Relaxed structures from a DFT study of one Ir atom on free-standing monolayer 1H-WS2 with one S vacancy in the upper face

They can include metastable forms and reference structures, such as a clean host or a free molecule. Learned potentials proposed many of the starting structures, and made any amorphous part.

A slab (IrS53W27, net moment 3 μB), relaxed in r2SCAN+rVV10:
81
Lattice="14.2655 8.2362 0 -14.2655 8.2362 0 0 0 17" pbc="T T F"
S -1.603 2.72 6.84
S 1.58 2.72 6.841
S -11.086 8.214 6.828
S 11.064 8.215 6.827
S -1.608 13.691 6.837
S 1.586 13.691 6.837
S -0.011 16.461 6.84
S -6.342 5.465 6.86
S -3.176 5.465 6.867
S -0.011 5.458 6.874
S 3.154 5.465 6.867
S 6.32 5.465 6.86
S -7.924 8.211 6.855
S -4.758 8.209 6.867
S -1.592 8.207 6.873
S 1.57 8.207 6.873
S 4.736 8.208 6.867
S 7.902 8.21 6.855
S -9.519 10.96 6.858
S -6.35 10.953 6.86
S -3.179 10.95 6.865
S -0.011 10.955 6.868
S 3.157 10.95 6.865
S 6.328 10.953 6.859
S 9.497 10.96 6.857
S -4.782 13.696 6.85
S 4.76 13.696 6.85
W -3.181 3.63 8.424
W -0.011 3.613 8.422
W 3.159 3.63 8.424
W -7.929 6.381 8.419
W -4.761 6.378 8.43
W -1.595 6.375 8.436
W 1.573 6.375 8.436
W 4.739 6.377 8.43
W 7.907 6.381 8.419
W -12.665 9.119 8.394
W -9.512 9.125 8.414
W -6.347 9.125 8.425
W -3.178 9.125 8.434
W -0.011 9.127 8.436
W 3.156 9.125 8.434
W 6.325 9.125 8.425
W 9.49 9.125 8.414
W 12.643 9.119 8.394
W -7.935 11.871 8.423
W -4.767 11.871 8.422
W -1.599 11.878 8.423
W 1.577 11.878 8.423
W 4.745 11.871 8.422
W 7.913 11.871 8.423
W -3.193 14.623 8.401
W -0.011 14.632 8.375
W 3.171 14.623 8.401
S -1.589 2.68 9.98
S 1.566 2.679 9.98
S -0.011 5.445 9.993
S -6.351 5.464 9.988
S -3.179 5.455 9.995
S 3.157 5.455 9.995
S 6.329 5.464 9.988
S -11.115 8.208 9.969
S -7.935 8.21 9.984
S -4.765 8.21 9.993
S -1.595 8.209 9.999
S 1.573 8.209 9.999
S 4.743 8.21 9.993
S 7.913 8.21 9.984
S 11.093 8.208 9.968
S -9.518 10.952 9.984
S -6.35 10.957 9.987
S -3.18 10.965 9.99
S -0.011 10.969 9.991
S 3.158 10.964 9.99
S 6.328 10.957 9.987
S 9.496 10.952 9.983
S -4.768 13.707 9.976
S -1.598 13.748 9.961
S 1.576 13.747 9.961
S 4.746 13.706 9.976
Ir -0.012 16.381 10.173

A slab (IrS53W27, net moment 3 μB), relaxed in r2SCAN+rVV10:
81
Lattice="14.2655 8.2362 0 -14.2655 8.2362 0 0 0 17" pbc="T T F"
Ir -0.002 14.5 6.309
S -0.001 0.085 7.299
S -1.756 13.668 7.365
S 1.754 13.668 7.366
S -1.614 2.731 7.491
S 1.612 2.731 7.491
S -4.766 2.755 7.549
S 4.764 2.755 7.549
S -9.463 5.492 7.526
S -0.001 5.489 7.53
S 9.461 5.492 7.526
S -1.591 8.233 7.547
S 1.589 8.233 7.547
S -11.069 8.263 7.47
S 11.066 8.264 7.47
S -3.188 10.965 7.537
S -0.001 10.981 7.507
S 3.186 10.964 7.537
S -6.328 5.493 7.565
S -3.174 5.488 7.552
S 3.172 5.488 7.552
S 6.327 5.493 7.565
S -7.914 8.243 7.556
S -4.758 8.233 7.567
S 4.756 8.233 7.567
S 7.912 8.243 7.556
S -6.349 10.979 7.559
S 6.347 10.979 7.56
W -11.088 6.44 9.033
W 11.086 6.441 9.033
W -12.723 9.08 8.982
W 12.721 9.08 8.982
W -0.001 14.748 8.953
W -3.163 3.643 9.1
W -0.001 3.618 9.052
W 3.161 3.643 9.1
W -6.338 3.662 9.126
W 6.336 3.662 9.125
W -7.919 6.412 9.118
W -4.747 6.402 9.13
W -1.581 6.395 9.107
W 1.579 6.395 9.107
W 4.745 6.402 9.13
W 7.917 6.412 9.118
W -9.523 9.157 9.097
W -6.341 9.155 9.129
W -3.168 9.155 9.118
W -0.001 9.161 9.093
W 3.166 9.155 9.118
W 6.339 9.154 9.129
W 9.52 9.157 9.097
W -4.755 11.905 9.103
W -1.577 11.917 9.056
W 1.575 11.917 9.056
W 4.753 11.905 9.103
S -1.521 13.841 10.545
S 1.52 13.841 10.546
S -1.535 2.639 10.599
S 1.533 2.639 10.599
S -0.001 5.439 10.647
S -9.544 5.514 10.649
S 9.542 5.514 10.649
S -11.192 8.232 10.609
S 11.189 8.232 10.609
S -0.001 11.021 10.632
S -4.737 2.737 10.676
S 4.736 2.737 10.676
S -6.34 5.493 10.691
S -3.149 5.467 10.678
S 3.147 5.467 10.678
S 6.338 5.493 10.691
S -7.948 8.243 10.681
S -4.748 8.241 10.69
S -1.573 8.238 10.668
S 1.571 8.237 10.668
S 4.746 8.241 10.691
S 7.946 8.243 10.681
S -6.331 10.993 10.683
S -3.145 11.017 10.656
S 3.144 11.017 10.656
S 6.329 10.993 10.684

A slab (IrS53W27, net moment 1 μB), relaxed in r2SCAN+rVV10:
81
Lattice="14.2655 8.2362 0 -14.2655 8.2362 0 0 0 17" pbc="T T F"
Ir 0 1.81 6.133
S -0.001 0.028 7.577
S -4.754 2.747 7.732
S -1.531 2.695 7.677
S 1.529 2.695 7.678
S 4.752 2.747 7.732
S -9.515 5.492 7.72
S -6.343 5.494 7.738
S -3.171 5.488 7.739
S -0.001 5.492 7.735
S 3.169 5.488 7.739
S 6.341 5.494 7.738
S 9.513 5.492 7.72
S -7.939 8.243 7.736
S -4.759 8.237 7.744
S -1.587 8.233 7.745
S 1.585 8.233 7.745
S 4.757 8.237 7.744
S 7.937 8.243 7.736
S -11.127 8.265 7.695
S 11.125 8.265 7.695
S -6.341 10.981 7.737
S -3.167 10.979 7.735
S -0.001 10.973 7.735
S 3.165 10.979 7.735
S 6.339 10.981 7.737
S -1.565 13.716 7.686
S 1.562 13.716 7.686
W -12.762 9.097 9.237
W 12.76 9.097 9.237
W -0.001 14.696 9.202
W -3.169 3.65 9.289
W -0.001 3.647 9.289
W 3.167 3.65 9.289
W -6.341 3.66 9.298
W 6.339 3.66 9.298
W -7.939 6.41 9.293
W -4.757 6.404 9.304
W -1.585 6.397 9.304
W 1.583 6.397 9.304
W 4.754 6.404 9.304
W 7.937 6.41 9.293
W 11.126 6.423 9.254
W -9.542 9.155 9.29
W -6.35 9.152 9.303
W -3.172 9.155 9.306
W -0.001 9.151 9.305
W 3.17 9.155 9.306
W 6.348 9.152 9.303
W 9.54 9.155 9.29
W -4.749 11.902 9.293
W -1.578 11.907 9.288
W 1.576 11.907 9.288
W 4.747 11.902 9.293
W 3.137 14.659 9.254
S -1.55 2.672 10.821
S 1.548 2.672 10.821
S 9.545 5.509 10.839
S -11.189 8.227 10.825
S 11.187 8.227 10.825
S 4.719 13.745 10.839
S -1.539 13.799 10.811
S 1.536 13.799 10.811
S -4.743 2.744 10.858
S 4.741 2.744 10.858
S -6.352 5.492 10.86
S -3.169 5.471 10.863
S -0.001 5.473 10.866
S 3.167 5.471 10.864
S 6.349 5.492 10.86
S -7.955 8.239 10.857
S -4.762 8.237 10.867
S -1.587 8.232 10.867
S 1.585 8.232 10.867
S 4.76 8.237 10.867
S 7.953 8.239 10.857
S -6.338 10.988 10.86
S -3.162 10.999 10.86
S -0.001 10.996 10.859
S 3.16 10.999 10.86
S 6.336 10.988 10.86

A slab (IrS53W27, net moment 3 μB), relaxed in r2SCAN+rVV10:
81
Lattice="14.2655 8.2362 0 -14.2655 8.2362 0 0 0 17" pbc="T T F"
S -1.601 2.76 6.827
S 1.586 2.759 6.837
S -11.084 8.231 6.837
S 11.09 8.24 6.841
S 14.252 8.229 6.839
S -1.585 13.721 6.841
S 1.589 13.707 6.827
S 4.753 2.745 6.867
S -6.341 5.492 6.86
S -3.179 5.5 6.855
S -0.005 5.506 6.851
S 3.174 5.491 6.865
S 6.343 5.488 6.873
S 9.514 5.493 6.875
S -7.924 8.239 6.865
S -4.76 8.243 6.867
S -1.592 8.243 6.86
S 1.585 8.235 6.86
S 4.758 8.229 6.867
S 7.925 8.23 6.867
S -6.342 10.985 6.873
S -3.175 10.985 6.867
S -0.005 10.977 6.857
S 3.174 10.97 6.855
S 6.342 10.972 6.86
S 9.503 10.98 6.857
S 4.765 13.715 6.851
W -1.594 0.941 8.394
W 1.569 0.906 8.377
W -3.177 3.667 8.414
W -0.014 3.665 8.402
W 3.161 3.659 8.423
W 6.337 3.659 8.436
W -7.927 6.404 8.422
W -4.759 6.409 8.425
W -1.592 6.411 8.419
W 1.582 6.406 8.422
W 4.755 6.402 8.434
W 7.928 6.406 8.436
W 11.112 6.416 8.423
W -9.517 9.145 8.423
W -0.002 9.149 8.423
W 3.17 9.147 8.425
W 6.342 9.147 8.43
W -6.344 9.153 8.434
W -3.173 9.156 8.43
W 9.512 9.152 8.424
W -4.754 11.899 8.436
W -1.584 11.898 8.424
W 1.587 11.888 8.414
W 4.756 11.889 8.419
W 7.922 11.897 8.423
W 0.017 14.622 8.394
W 3.167 14.628 8.402
S -4.756 2.749 9.983
S -1.581 2.738 9.969
S 1.543 2.724 9.961
S 4.741 2.738 9.99
S -6.344 5.49 9.987
S -3.173 5.491 9.984
S -0.008 5.489 9.976
S 3.161 5.485 9.99
S 6.34 5.489 10
S 9.525 5.5 9.994
S -11.135 8.211 9.961
S -7.935 8.231 9.99
S -4.757 8.236 9.993
S -1.586 8.236 9.988
S 1.582 8.233 9.987
S 4.754 8.235 9.993
S 7.932 8.239 9.995
S 11.13 8.25 9.98
S -6.342 10.982 10
S -3.165 10.987 9.995
S 0.003 10.98 9.983
S 3.168 10.98 9.985
S 6.339 10.981 9.988
S 1.58 13.735 9.969
S 4.749 13.722 9.976
S -1.557 13.751 9.98
Ir 0.051 0.03 10.173

A slab (IrS53W27, net moment 3 μB), relaxed in r2SCAN+rVV10:
81
Lattice="14.2655 8.2362 0 -14.2655 8.2362 0 0 0 17" pbc="T T F"
S 0.13 0.074 5.771
Ir 14.177 8.187 7.865
S -1.645 2.813 8.002
S 1.603 2.766 8.007
S -11.068 8.242 8.006
S 11.061 8.28 8.011
S 1.614 13.642 8
S -1.565 13.677 8.01
S 4.76 2.748 8.08
S -4.777 2.765 8.092
S -6.342 5.494 8.098
S -3.19 5.515 8.092
S -0.008 5.517 8.067
S 3.174 5.498 8.083
S 6.337 5.491 8.087
S 9.5 5.485 8.056
S -7.917 8.236 8.083
S -4.76 8.239 8.103
S -1.59 8.238 8.098
S 1.586 8.233 8.098
S 4.755 8.231 8.103
S 7.912 8.245 8.082
S -6.342 10.979 8.087
S -3.17 10.966 8.081
S 0.006 10.953 8.091
S 3.181 10.953 8.092
S 6.339 10.977 8.098
S 4.774 13.708 8.067
W 1.576 0.909 9.471
W -1.613 1.007 9.507
W 0.066 14.574 9.505
W -0.019 3.644 9.581
W -3.181 3.682 9.649
W 3.156 3.657 9.63
W 6.339 3.66 9.648
W -7.932 6.41 9.649
W 1.585 6.399 9.649
W 7.931 6.411 9.638
W 11.125 6.424 9.563
W -9.521 9.142 9.63
W 9.505 9.156 9.637
W -4.748 11.9 9.638
W -1.584 11.891 9.636
W 1.598 11.878 9.648
W 3.146 14.634 9.58
W -6.35 3.666 9.664
W -4.765 6.413 9.668
W -1.593 6.407 9.653
W 4.755 6.398 9.659
W -0.001 9.141 9.663
W 3.171 9.14 9.667
W 6.341 9.148 9.664
W -6.348 9.156 9.659
W -3.173 9.154 9.663
W 4.752 11.89 9.653
S 1.534 2.655 11.128
S -11.199 8.237 11.128
S 11.182 8.246 11.134
S -1.533 13.799 11.132
S -1.558 2.717 11.176
S 4.735 2.734 11.196
S -0.002 5.449 11.188
S -6.358 5.497 11.226
S -3.173 5.495 11.226
S 3.159 5.468 11.212
S 6.353 5.488 11.212
S 9.559 5.519 11.167
S -7.95 8.239 11.212
S -4.764 8.246 11.229
S -1.588 8.23 11.226
S 1.582 8.219 11.226
S 4.758 8.224 11.229
S 7.942 8.231 11.214
S -6.336 10.995 11.212
S -3.167 11 11.213
S -0.003 10.987 11.212
S 3.172 10.978 11.225
S 6.332 10.983 11.226
S 9.513 10.978 11.213
S 4.717 13.747 11.187
S 1.574 13.766 11.175

A slab (IrS53W27, net moment 3 μB), relaxed in r2SCAN+rVV10:
81
Lattice="14.2655 8.2362 0 -14.2655 8.2362 0 0 0 17" pbc="T T F"
S -0.002 16.335 5.771
Ir -0.001 0.112 7.865
S -1.64 2.764 8.011
S 1.638 2.764 8.011
S -11.007 8.264 8.002
S 11.005 8.264 8.002
S -1.595 13.712 8.006
S 1.593 13.713 8.006
S -4.784 2.765 8.093
S 4.782 2.765 8.093
S -9.485 5.495 8.068
S -6.337 5.504 8.099
S -3.185 5.509 8.083
S -0.001 5.513 8.057
S 3.183 5.509 8.083
S 6.335 5.504 8.099
S 9.483 5.495 8.068
S -4.751 8.249 8.104
S -1.587 8.25 8.087
S 1.585 8.25 8.087
S 4.749 8.249 8.104
S -7.896 8.252 8.093
S 7.894 8.252 8.093
S -6.338 10.992 8.099
S -3.175 10.985 8.083
S -0.001 10.987 8.079
S 3.173 10.985 8.083
S 6.336 10.992 8.099
W -12.588 9.139 9.507
W 12.587 9.139 9.507
W -0.001 14.666 9.471
W -0.001 3.636 9.565
W -3.177 3.673 9.637
W 3.175 3.673 9.637
W -11.101 6.441 9.581
W -1.587 6.409 9.639
W 1.585 6.409 9.639
W 11.099 6.441 9.581
W -9.488 9.16 9.649
W -0.001 9.163 9.648
W 9.486 9.16 9.649
W -4.75 11.911 9.649
W -1.589 11.922 9.629
W 1.587 11.922 9.629
W 4.748 11.911 9.649
W -6.35 3.676 9.664
W 6.348 3.676 9.664
W -7.922 6.423 9.654
W -4.753 6.417 9.664
W 4.751 6.417 9.664
W 7.92 6.423 9.654
W -6.331 9.167 9.668
W -3.163 9.166 9.659
W 3.161 9.166 9.659
W 6.329 9.167 9.668
S -1.551 2.675 11.134
S 1.549 2.675 11.134
S -1.533 13.827 11.127
S 1.531 13.827 11.127
S -4.751 2.756 11.214
S 4.749 2.756 11.214
S -0.001 5.446 11.168
S -9.547 5.524 11.188
S -6.346 5.507 11.227
S -3.157 5.49 11.215
S 3.155 5.49 11.215
S 6.344 5.507 11.227
S 9.545 5.524 11.188
S -11.135 8.237 11.176
S -7.922 8.247 11.226
S -4.743 8.25 11.229
S -1.576 8.237 11.212
S 1.574 8.237 11.212
S 4.741 8.25 11.229
S 7.92 8.247 11.226
S 11.133 8.237 11.176
S -6.327 11.004 11.227
S -3.156 11.013 11.212
S -0.001 11.016 11.196
S 3.154 11.013 11.212
S 6.325 11.004 11.227

A slab (IrS53W27, net moment 3 μB), relaxed in r2SCAN+rVV10:
81
Lattice="14.2655 8.2362 0 -14.2655 8.2362 0 0 0 17" pbc="T T F"
S 0.428 16.028 6.606
S -1.743 3.402 6.686
S 1.671 2.815 6.897
Ir -0.551 1.55 6.997
S -10.898 8.162 6.986
S 3.189 5.54 7.149
S 0.02 5.737 7.058
S -9.458 10.983 7.139
S 1.627 13.587 7.126
S -6.337 5.495 7.229
S 6.339 5.491 7.221
S -3.246 5.648 7.183
S -7.868 8.223 7.205
S 4.75 8.244 7.236
S 7.897 8.219 7.233
S 11.02 8.162 7.202
S -1.604 8.322 7.232
S 1.596 8.306 7.227
S -6.335 10.974 7.239
S -0.008 10.979 7.245
S 3.184 10.96 7.238
S 6.336 10.962 7.231
S 9.462 10.969 7.179
S -4.792 13.688 7.229
S -1.605 13.666 7.171
S 4.812 13.672 7.178
S -4.761 8.277 7.258
S -3.18 10.987 7.26
W -12.597 8.978 8.342
W -0.029 3.835 8.437
W 3.159 3.643 8.625
W -3.202 3.728 8.636
W 0.049 14.659 8.577
W 1.584 6.435 8.726
W -1.584 6.46 8.732
W 12.632 8.901 8.75
W -9.513 9.134 8.696
W 3.182 14.624 8.656
W 6.323 3.651 8.769
W -7.927 6.401 8.775
W -4.777 6.442 8.807
W 4.741 6.398 8.772
W 7.911 6.391 8.8
W 6.33 9.143 8.803
W 9.502 9.136 8.769
W -6.35 9.158 8.813
W -3.179 9.178 8.831
W -0.001 9.173 8.811
W 3.178 9.158 8.813
W -4.772 11.888 8.818
W -1.581 11.907 8.805
W 1.593 11.881 8.791
W 4.762 11.889 8.792
W 7.923 11.89 8.779
W -3.193 14.605 8.769
S 1.446 2.596 9.943
S -1.534 2.694 10.032
S -0.003 5.441 10.227
S -11.228 8.24 10.157
S 1.554 13.831 10.241
S 4.666 2.727 10.26
S -4.698 2.766 10.289
S 3.125 5.412 10.269
S -9.552 5.517 10.309
S -3.15 5.473 10.292
S 6.308 5.472 10.347
S -7.984 8.239 10.329
S -1.499 13.83 10.279
S -6.356 5.483 10.355
S -4.77 8.249 10.393
S -1.582 8.23 10.365
S 1.586 8.215 10.352
S 4.749 8.209 10.366
S 7.925 8.236 10.351
S 11.042 8.166 10.394
S -6.383 10.985 10.371
S -3.167 11.013 10.391
S 0.006 11.003 10.378
S 3.176 10.998 10.374
S 6.348 10.981 10.36
S -4.764 13.715 10.365

A slab (IrS53W27, net moment 3 μB), relaxed in r2SCAN+rVV10:
81
Lattice="14.2655 8.2362 0 -14.2655 8.2362 0 0 0 17" pbc="T T F"
S -1.332 3.598 5.933
Ir -1.74 2.263 7.494
S 0.021 0.015 7.82
S 1.598 2.692 7.851
S -3.184 5.443 7.91
S -0.004 5.438 7.881
S -6.345 5.48 7.93
S 3.187 5.468 7.892
S 6.36 5.486 7.91
S 9.545 5.516 7.898
S -11.08 8.23 7.874
S -7.916 8.224 7.92
S -4.749 8.214 7.916
S -1.581 8.213 7.893
S 1.592 8.215 7.902
S 4.765 8.228 7.921
S 7.946 8.247 7.93
S 11.193 8.442 7.924
S -9.494 10.963 7.903
S -6.325 10.972 7.907
S -3.151 10.973 7.897
S 0.012 10.968 7.904
S 3.173 10.97 7.921
S 6.338 10.973 7.935
S 9.482 10.983 7.926
S -1.543 13.734 7.876
S 1.581 13.717 7.878
S 4.762 13.713 7.921
W -3.159 3.587 9.435
W -0.04 3.555 9.373
W 3.168 3.631 9.447
W -1.579 6.358 9.437
W 1.59 6.365 9.449
W 11.155 6.448 9.437
W -12.709 9.102 9.396
W 0.024 14.701 9.407
W -7.926 6.401 9.49
W -4.748 6.383 9.486
W 4.761 6.387 9.471
W 7.953 6.408 9.471
W -9.514 9.14 9.47
W -6.329 9.143 9.478
W -3.156 9.138 9.464
W 0.002 9.129 9.459
W 3.168 9.134 9.478
W 6.347 9.14 9.494
W 9.522 9.176 9.506
W -7.913 11.887 9.467
W -4.73 11.901 9.455
W -1.566 11.901 9.456
W 1.58 11.897 9.471
W 4.749 11.887 9.491
W 7.916 11.895 9.501
W 3.151 14.645 9.452
W 12.849 9.029 9.587
S -1.529 2.667 11.015
S 1.528 2.678 10.963
S -3.141 5.43 11.015
S 0 5.391 10.969
S 3.161 5.454 11.019
S 6.359 5.48 11.029
S -11.165 8.227 11.01
S -7.929 8.237 11.044
S -4.736 8.226 11.038
S -1.576 8.192 11.013
S 1.576 8.195 11.022
S 4.75 8.213 11.043
S -9.516 10.973 11.025
S -6.316 10.986 11.027
S -3.15 10.985 11.02
S -0.002 10.968 11.026
S 3.154 10.973 11.044
S -4.693 13.74 11.005
S 4.731 13.732 11.038
S -1.537 13.788 10.995
S 1.55 13.784 11.011
S -4.731 2.756 11.055
S -6.338 5.491 11.059
S 7.94 8.22 11.054
S 11.161 8.212 11.067
S 6.332 10.97 11.062

A slab (IrS53W27, net moment 3 μB), relaxed in r2SCAN+rVV10:
81
Lattice="14.2655 8.2362 0 -14.2655 8.2362 0 0 0 17" pbc="T T F"
S -2.198 2.547 6.613
S 2.196 2.547 6.613
S -0.001 16.341 6.738
Ir -0.001 2.579 6.91
S -10.936 8.106 6.939
S 10.934 8.106 6.939
S -1.589 13.67 7.03
S 1.586 13.67 7.03
S -3.178 5.544 7.136
S 3.177 5.544 7.136
S -7.864 8.219 7.137
S 7.862 8.219 7.137
S -9.362 10.983 7.106
S 9.36 10.983 7.106
S -4.807 13.681 7.122
S 4.805 13.681 7.122
S -6.336 5.495 7.166
S 6.334 5.495 7.166
S -0.001 5.665 7.158
S -4.746 8.249 7.185
S 4.744 8.249 7.185
S -1.597 8.291 7.188
S 1.595 8.291 7.188
S -6.313 10.969 7.175
S -3.175 10.983 7.165
S -0.001 10.976 7.151
S 3.173 10.983 7.165
S 6.311 10.969 7.175
W -12.626 9.066 8.261
W 12.624 9.066 8.261
W -0.001 14.718 8.478
W -3.228 3.634 8.582
W 3.226 3.634 8.582
W -9.498 9.128 8.633
W 9.496 9.128 8.633
W -3.166 14.629 8.596
W 3.164 14.629 8.596
W -0.001 3.895 8.749
W -7.924 6.406 8.713
W -4.753 6.409 8.731
W 4.751 6.409 8.731
W 7.922 6.406 8.713
W -1.593 6.459 8.738
W 1.591 6.46 8.738
W -6.334 9.148 8.743
W 6.332 9.148 8.743
W -7.891 11.897 8.729
W -4.748 11.902 8.731
W -1.574 11.925 8.692
W 1.572 11.925 8.692
W 4.745 11.902 8.731
W 7.889 11.897 8.729
W -3.177 9.184 8.753
W -0.001 9.19 8.752
W 3.175 9.185 8.753
S -1.556 2.612 9.994
S 1.554 2.612 9.994
S -11.247 8.261 10.069
S 11.245 8.261 10.069
S -1.514 13.868 10.149
S 1.512 13.868 10.149
S -3.166 5.422 10.244
S 3.165 5.422 10.244
S -9.561 5.531 10.246
S 9.559 5.531 10.246
S -9.538 10.953 10.214
S 9.536 10.953 10.214
S -6.348 5.494 10.293
S 6.346 5.494 10.293
S -7.971 8.24 10.268
S -4.755 8.233 10.312
S 4.753 8.233 10.312
S 7.969 8.24 10.268
S -1.6 8.28 10.315
S 1.598 8.28 10.315
S -6.328 10.984 10.308
S -3.147 11.038 10.297
S -0.001 11.046 10.285
S 3.144 11.038 10.297
S 6.326 10.984 10.308
S -0.001 5.643 10.387

A slab (IrS53W27, net moment 3 μB), relaxed in r2SCAN+rVV10:
81
Lattice="14.2655 8.2362 0 -14.2655 8.2362 0 0 0 17" pbc="T T F"
S -0.007 0.418 6.417
S -1.64 2.878 6.783
S 1.638 2.875 6.784
S -4.752 2.755 6.906
S 4.75 2.755 6.91
S -6.344 5.5 6.929
S 6.342 5.498 6.931
S -3.174 5.562 6.919
S -0.002 5.612 6.896
S 3.17 5.56 6.919
S -11.103 8.198 6.898
S -7.951 8.247 6.938
S 7.947 8.244 6.937
S 11.098 8.188 6.902
S -4.768 8.262 6.968
S -1.563 8.326 7.024
S 1.557 8.325 7.022
S 4.766 8.258 6.965
S -6.349 10.988 6.96
S -3.179 10.992 7.028
S 3.18 10.985 7.02
S 6.347 10.987 6.954
S -4.73 13.723 7.015
S 4.729 13.725 7.01
S 1.615 13.661 7.116
S -0.004 11.081 7.224
S -1.595 13.683 7.156
Ir 0.047 15.16 8.032
W -1.486 1.028 8.245
W 1.474 1.026 8.249
W -3.166 3.7 8.445
W -0.001 3.718 8.367
W 3.162 3.7 8.447
W -6.314 3.664 8.492
W 6.311 3.664 8.496
W -7.911 6.42 8.505
W -4.765 6.412 8.501
W -1.59 6.442 8.511
W 1.585 6.442 8.51
W 4.762 6.411 8.501
W 7.908 6.418 8.508
W -9.564 9.169 8.477
W -6.382 9.155 8.519
W 6.378 9.155 8.516
W 9.559 9.17 8.476
W 11.09 6.416 8.612
W -3.209 9.145 8.576
W 3.205 9.141 8.571
W -4.802 11.87 8.574
W 4.799 11.87 8.566
W 3.16 14.646 8.601
W -0.002 9.183 8.65
W -1.775 11.847 8.78
W 1.774 11.842 8.771
W 0.009 13.676 9.748
S -1.512 2.724 9.923
S 1.508 2.725 9.925
S -4.705 2.758 10.037
S 4.7 2.756 10.039
S -0.002 5.469 10.026
S -11.284 8.332 9.977
S 11.273 8.337 9.98
S -9.416 5.509 10.09
S -6.326 5.487 10.063
S -3.166 5.487 10.051
S 3.162 5.487 10.052
S 6.321 5.487 10.065
S 9.407 5.508 10.099
S -4.82 8.202 10.092
S -1.614 8.212 10.144
S 1.612 8.212 10.142
S 4.817 8.202 10.09
S -7.991 8.252 10.063
S 7.985 8.255 10.063
S -6.425 10.971 10.096
S 6.42 10.973 10.091
S -3.359 10.862 10.23
S 3.357 10.859 10.222
S 0 11.019 10.28
S -2.101 13.542 10.577
S 2.11 13.527 10.583

A slab (IrS53W27, net moment 3 μB), relaxed in r2SCAN+rVV10:
81
Lattice="14.2655 8.2362 0 -14.2655 8.2362 0 0 0 17" pbc="T T F"
Ir -0.01 3.608 6.325
S -1.728 2.658 7.38
S 1.708 2.658 7.38
S -0.01 5.576 7.418
S -0.01 16.458 7.35
S -6.359 5.471 7.546
S -3.203 5.471 7.515
S 3.183 5.471 7.515
S 6.338 5.471 7.546
S -11.081 8.209 7.464
S -7.928 8.218 7.54
S -1.608 8.223 7.538
S 1.588 8.223 7.538
S 7.908 8.218 7.54
S 11.061 8.209 7.464
S -9.493 10.965 7.531
S -3.176 10.963 7.542
S -0.01 10.957 7.534
S 3.155 10.963 7.542
S 9.473 10.965 7.531
S -4.772 13.698 7.527
S -1.575 13.702 7.481
S 1.555 13.702 7.481
S 4.752 13.698 7.527
S -4.769 8.222 7.552
S 4.748 8.222 7.552
S -6.343 10.959 7.55
S 6.323 10.959 7.55
W -12.739 9.097 8.942
W 12.718 9.097 8.941
W -0.01 3.557 9.021
W -3.154 14.634 9.047
W 3.134 14.634 9.047
W -0.01 14.719 8.982
W -3.188 3.639 9.072
W 3.168 3.639 9.072
W -7.946 6.39 9.103
W -4.768 6.382 9.104
W -1.618 6.361 9.075
W 1.598 6.361 9.075
W 4.748 6.382 9.104
W 7.925 6.39 9.103
W -9.535 9.13 9.081
W -6.354 9.132 9.115
W -3.178 9.137 9.111
W -0.01 9.126 9.096
W 3.158 9.137 9.111
W 6.334 9.132 9.115
W 9.514 9.13 9.081
W -7.928 11.876 9.109
W -4.755 11.881 9.106
W -1.581 11.895 9.088
W 1.561 11.895 9.088
W 4.735 11.881 9.106
W 7.908 11.876 9.109
S -1.543 2.638 10.567
S 1.523 2.638 10.567
S -0.01 5.382 10.582
S -11.211 8.223 10.59
S 11.191 8.223 10.59
S -4.726 13.729 10.647
S 4.706 13.729 10.647
S -1.538 13.803 10.601
S 1.518 13.803 10.601
S -3.171 5.448 10.655
S 3.151 5.448 10.655
S -6.358 5.473 10.67
S 6.338 5.473 10.67
S -7.964 8.219 10.666
S -4.763 8.213 10.675
S -1.588 8.191 10.656
S 1.568 8.191 10.656
S 4.743 8.213 10.674
S 7.944 8.219 10.666
S -9.536 10.951 10.654
S -6.343 10.967 10.675
S -3.16 10.982 10.667
S -0.01 10.971 10.656
S 3.14 10.982 10.667
S 6.322 10.967 10.675
S 9.516 10.951 10.654

A slab (IrS53W27, net moment 3 μB), relaxed in r2SCAN+rVV10:
81
Lattice="14.2655 8.2362 0 -14.2655 8.2362 0 0 0 17" pbc="T T F"
S -2.175 13.553 6.669
S 2.173 13.553 6.67
S -0.001 0.133 7.037
S -3.328 10.876 7.043
S -0.001 10.919 6.952
S 3.326 10.876 7.043
S -1.611 2.81 7.098
S 1.61 2.81 7.098
S -9.362 5.494 7.133
S -0.001 5.516 7.142
S 9.361 5.494 7.132
S -1.616 8.215 7.108
S 1.614 8.215 7.108
S -11.072 8.31 7.094
S 11.07 8.31 7.093
Ir -0.001 13.634 7.144
S -4.754 2.775 7.182
S 4.752 2.775 7.182
S -6.311 5.495 7.196
S -3.184 5.505 7.174
S 3.183 5.506 7.174
S 6.309 5.495 7.195
S -4.798 8.213 7.178
S 4.796 8.213 7.178
S -7.921 8.253 7.181
S 7.92 8.253 7.18
S -6.403 10.974 7.172
S 6.401 10.974 7.172
W -1.724 11.883 8.45
W 1.723 11.883 8.451
W -1.548 0.973 8.61
W 1.546 0.974 8.61
W -11.045 6.424 8.59
W 11.044 6.424 8.59
W -0.001 9.16 8.611
W -3.159 3.679 8.734
W -0.001 3.666 8.681
W 3.158 3.679 8.734
W -7.891 6.425 8.748
W -1.586 6.423 8.71
W 1.585 6.423 8.71
W 7.89 6.425 8.748
W -3.19 9.15 8.69
W 3.188 9.15 8.691
W -9.523 9.174 8.725
W 9.522 9.174 8.724
W -4.792 11.888 8.687
W 4.79 11.889 8.687
W -6.322 3.671 8.76
W 6.32 3.671 8.76
W -4.747 6.41 8.761
W 4.746 6.41 8.761
W -6.357 9.16 8.752
W 6.356 9.16 8.752
W -0.001 15.063 8.867
S -0.001 11.099 10.004
S -1.603 13.769 10.103
S 1.602 13.769 10.103
S -9.537 5.512 10.235
S 9.536 5.512 10.234
S -11.187 8.229 10.196
S 11.185 8.228 10.196
S -1.554 8.289 10.234
S 1.553 8.289 10.234
S -3.137 11.021 10.199
S 3.135 11.021 10.199
S -4.727 2.75 10.31
S -1.534 2.705 10.253
S 1.533 2.705 10.253
S 4.726 2.75 10.31
S -6.33 5.502 10.331
S -3.138 5.505 10.307
S -0.001 5.494 10.262
S 3.137 5.506 10.307
S 6.329 5.502 10.331
S -7.953 8.255 10.314
S -4.742 8.26 10.302
S 4.741 8.26 10.302
S 7.951 8.255 10.314
S -6.336 11 10.305
S 6.334 11 10.305
